Relaxed crystal structures

ErMn6Sn6 (P6/mmm), relaxed in r2SCAN:
{"group": "P6/mmm", "cell": {"a": 5.632, "c": 9.073}, "sites": [["Er", "1a", 0, 0, 0], ["Mn", "6i", 0.5, 0, 0.2468], ["Sn", "2c", "1/3", "2/3", 0], ["Sn", "2d", "1/3", "2/3", 0.5], ["Sn", "2e", 0, 0, 0.3376]]}

HfMn6Ge6 (P6/mmm), relaxed in r2SCAN:
{"group": "P6/mmm", "cell": {"a": 5.092, "c": 8.13}, "sites": [["Hf", "1a", 0, 0, 0], ["Mn", "6i", 0.5, 0, 0.2492], ["Ge", "2c", "1/3", "2/3", 0], ["Ge", "2d", "1/3", "2/3", 0.5], ["Ge", "2e", 0, 0, 0.3387]]}

ZrMn6Ge6 (P6/mmm), relaxed in r2SCAN:
{"group": "P6/mmm", "cell": {"a": 5.104, "c": 8.147}, "sites": [["Zr", "1a", 0, 0, 0], ["Mn", "6i", 0.5, 0, 0.2499], ["Ge", "2c", "1/3", "2/3", 0], ["Ge", "2d", "1/3", "2/3", 0.5], ["Ge", "2e", 0, 0, 0.3393]]}

HoMn6Sn4Ge2 (P6/mmm), relaxed in r2SCAN:
{"group": "P6/mmm", "cell": {"a": 5.509, "c": 8.789}, "sites": [["Ho", "1a", 0, 0, 0], ["Mn", "6i", 0.5, 0, 0.2304], ["Sn", "2d", "1/3", "2/3", 0.5], ["Sn", "2e", 0, 0, 0.337], ["Ge", "2c", "1/3", "2/3", 0]]}

HfMn6Sn6 (P6/mmm), relaxed in r2SCAN:
{"group": "P6/mmm", "cell": {"a": 5.544, "c": 9.123}, "sites": [["Hf", "1a", 0, 0, 0], ["Mn", "6i", 0.5, 0, 0.2449], ["Sn", "2c", "1/3", "2/3", 0], ["Sn", "2d", "1/3", "2/3", 0.5], ["Sn", "2e", 0, 0, 0.3279]]}

ZrMn6Sn6 (P6/mmm), relaxed in r2SCAN:
{"group": "P6/mmm", "cell": {"a": 5.562, "c": 9.138}, "sites": [["Zr", "1a", 0, 0, 0], ["Mn", "6i", 0.5, 0, 0.2453], ["Sn", "2c", "1/3", "2/3", 0], ["Sn", "2d", "1/3", "2/3", 0.5], ["Sn", "2e", 0, 0, 0.3286]]}

ScMn6Sn6 (P6/mmm), relaxed in r2SCAN:
{"group": "P6/mmm", "cell": {"a": 5.57, "c": 9.061}, "sites": [["Sc", "1a", 0, 0, 0], ["Mn", "6i", 0.5, 0, 0.2466], ["Sn", "2c", "1/3", "2/3", 0], ["Sn", "2d", "1/3", "2/3", 0.5], ["Sn", "2e", 0, 0, 0.3324]]}

SmMn6Sn6 (P6/mmm), relaxed in r2SCAN:
{"group": "P6/mmm", "cell": {"a": 5.715, "c": 9.17}, "sites": [["Sm", "1a", 0, 0, 0], ["Mn", "6i", 0.5, 0, 0.2472], ["Sn", "2c", "1/3", "2/3", 0], ["Sn", "2d", "1/3", "2/3", 0.5], ["Sn", "2e", 0, 0, 0.3374]]}

ScMn6Ge6 (P6/mmm), relaxed in r2SCAN:
{"group": "P6/mmm", "cell": {"a": 5.125, "c": 8.086}, "sites": [["Sc", "1a", 0, 0, 0], ["Mn", "6i", 0.5, 0, 0.2502], ["Ge", "2c", "1/3", "2/3", 0], ["Ge", "2d", "1/3", "2/3", 0.5], ["Ge", "2e", 0, 0, 0.3388]]}

TbMn6Ge6 (P6/mmm), relaxed in r2SCAN:
{"group": "P6/mmm", "cell": {"a": 5.185, "c": 8.147}, "sites": [["Tb", "1a", 0, 0, 0], ["Mn", "6i", 0.5, 0, 0.2517], ["Ge", "2c", "1/3", "2/3", 0], ["Ge", "2d", "1/3", "2/3", 0.5], ["Ge", "2e", 0, 0, 0.3448]]}

SmMn6Ge6 (P6/mmm), relaxed in r2SCAN:
{"group": "P6/mmm", "cell": {"a": 5.208, "c": 8.175}, "sites": [["Sm", "1a", 0, 0, 0], ["Mn", "6i", 0.5, 0, 0.2525], ["Ge", "2c", "1/3", "2/3", 0], ["Ge", "2d", "1/3", "2/3", 0.5], ["Ge", "2e", 0, 0, 0.3463]]}
